Relaxed structures: Fm-3m Cu(111) on Im-3m Cs(111)

12 cells of Cu(111) on 1 of Cs(111), with [11-2] along [10-1]; the film is strained by −0.4% and −0.4% in the plane and +0.2% along its normal. The learned potential PET-MAD placed the film on the substrate, for up to three pairs of terminations. DFT then relaxed up to 6 Å on each side of the interface, with the rest of the substrate held and the rest of the film rigid, and the same atoms of each slab alone.

The interface (Cs7Cu72), relaxed in r2SCAN+rVV10:
79
Lattice="8.7124 0 0 -4.3562 7.5451 0 0 0 38.4" pbc="T T F"
Cs 0.01 0.015 7.562
Cs 4.358 2.516 9.22
Cs 0.008 5.034 10.882
Cs 0 0 12.792
Cs 4.1 2.498 17.44
Cs -0.259 5.006 17.478
Cs 4.1 7.512 17.572
Cu 2.793 0.663 20.513
Cu 0.618 1.93 20.52
Cu -1.565 3.179 20.513
Cu 2.787 3.186 20.545
Cu 4.974 4.444 20.513
Cu 2.792 5.691 20.52
Cu 0.618 6.959 20.512
Cu 7.14 0.674 20.562
Cu 4.981 1.919 20.574
Cu 0.626 4.432 20.58
Cu -1.569 5.702 20.552
Cu -3.728 6.947 20.599
Cu -0.1 0.686 22.601
Cu 4.255 0.679 22.594
Cu 2.079 1.937 22.587
Cu 6.437 1.945 22.608
Cu -0.104 3.194 22.596
Cu 4.256 3.199 22.593
Cu -2.279 4.454 22.587
Cu 2.082 4.455 22.608
Cu -0.098 5.715 22.594
Cu 4.253 5.706 22.601
Cu -2.27 6.974 22.612
Cu 2.078 6.966 22.59
Cu 5.71 0.681 24.649
Cu 3.531 1.939 24.649
Cu 1.352 3.196 24.649
Cu -0.826 4.455 24.649
Cu 1.353 0.684 24.652
Cu -0.825 1.94 24.653
Cu 5.708 3.2 24.65
Cu 3.532 4.453 24.654
Cu -3.003 5.712 24.65
Cu 1.353 5.713 24.651
Cu -0.823 6.97 24.652
Cu 3.531 6.969 24.652
Cu 2.808 0.688 26.705
Cu 7.164 0.688 26.705
Cu 0.63 1.945 26.705
Cu 4.986 1.945 26.705
Cu -1.548 3.203 26.705
Cu 2.808 3.203 26.705
Cu 0.63 4.46 26.705
Cu 4.986 4.46 26.705
Cu -1.548 5.718 26.705
Cu 2.808 5.718 26.705
Cu -3.726 6.975 26.705
Cu 0.63 6.975 26.705
Cu -0.099 0.681 28.742
Cu 4.257 0.681 28.742
Cu 2.079 1.939 28.742
Cu 6.435 1.939 28.742
Cu -0.099 3.196 28.742
Cu 4.257 3.196 28.742
Cu -2.277 4.454 28.742
Cu 2.079 4.454 28.742
Cu -0.099 5.711 28.742
Cu 4.257 5.711 28.742
Cu -2.277 6.969 28.742
Cu 2.079 6.969 28.742
Cu 1.353 0.681 30.775
Cu 5.71 0.681 30.775
Cu -0.825 1.939 30.775
Cu 3.531 1.939 30.775
Cu 1.353 3.197 30.775
Cu 5.71 3.197 30.775
Cu -0.825 4.454 30.775
Cu 3.531 4.454 30.775
Cu -3.003 5.712 30.775
Cu 1.353 5.712 30.775
Cu -0.825 6.969 30.775
Cu 3.531 6.969 30.775

The strained slab of Fm-3m Cu(111) alone (Cu72), relaxed in r2SCAN+rVV10:
72
Lattice="8.7124 0 0 -4.3562 7.5451 0 0 0 24" pbc="T T F"
Cu 2.794 0.676 6.913
Cu 7.15 0.676 6.913
Cu 0.616 1.934 6.913
Cu 4.972 1.934 6.913
Cu -1.562 3.191 6.913
Cu 2.794 3.191 6.913
Cu 0.616 4.449 6.913
Cu 4.972 4.449 6.913
Cu -1.562 5.706 6.913
Cu 2.794 5.706 6.913
Cu -3.74 6.964 6.913
Cu 0.616 6.964 6.913
Cu -0.11 0.676 8.945
Cu 4.246 0.676 8.945
Cu 2.068 1.933 8.945
Cu 6.424 1.933 8.945
Cu -0.11 3.191 8.945
Cu 4.246 3.191 8.945
Cu -2.288 4.448 8.945
Cu 2.068 4.448 8.945
Cu -0.11 5.706 8.945
Cu 4.246 5.706 8.945
Cu -2.288 6.963 8.945
Cu 2.068 6.963 8.945
Cu 1.342 0.676 10.98
Cu 5.698 0.676 10.98
Cu -0.836 1.933 10.98
Cu 3.52 1.933 10.98
Cu 1.342 3.191 10.98
Cu 5.698 3.191 10.98
Cu -0.836 4.448 10.98
Cu 3.52 4.448 10.98
Cu -3.014 5.706 10.98
Cu 1.342 5.706 10.98
Cu -0.836 6.963 10.98
Cu 3.52 6.963 10.98
Cu 2.797 0.676 13.017
Cu 7.154 0.676 13.017
Cu 0.619 1.934 13.017
Cu 4.975 1.934 13.017
Cu -1.559 3.191 13.017
Cu 2.797 3.191 13.017
Cu 0.619 4.449 13.017
Cu 4.975 4.449 13.017
Cu -1.559 5.707 13.017
Cu 2.797 5.707 13.017
Cu -3.737 6.964 13.017
Cu 0.619 6.964 13.017
Cu -0.11 0.67 15.054
Cu 4.246 0.67 15.054
Cu 2.068 1.927 15.054
Cu 6.424 1.927 15.054
Cu -0.11 3.185 15.054
Cu 4.246 3.185 15.054
Cu -2.288 4.442 15.054
Cu 2.068 4.442 15.054
Cu -0.11 5.7 15.054
Cu 4.246 5.7 15.054
Cu -2.288 6.957 15.054
Cu 2.068 6.957 15.054
Cu 1.343 0.67 17.087
Cu 5.699 0.67 17.087
Cu -0.836 1.928 17.087
Cu 3.521 1.928 17.087
Cu 1.343 3.185 17.087
Cu 5.699 3.185 17.087
Cu -0.836 4.443 17.087
Cu 3.521 4.443 17.087
Cu -3.014 5.7 17.087
Cu 1.343 5.7 17.087
Cu -0.836 6.958 17.087
Cu 3.521 6.958 17.087
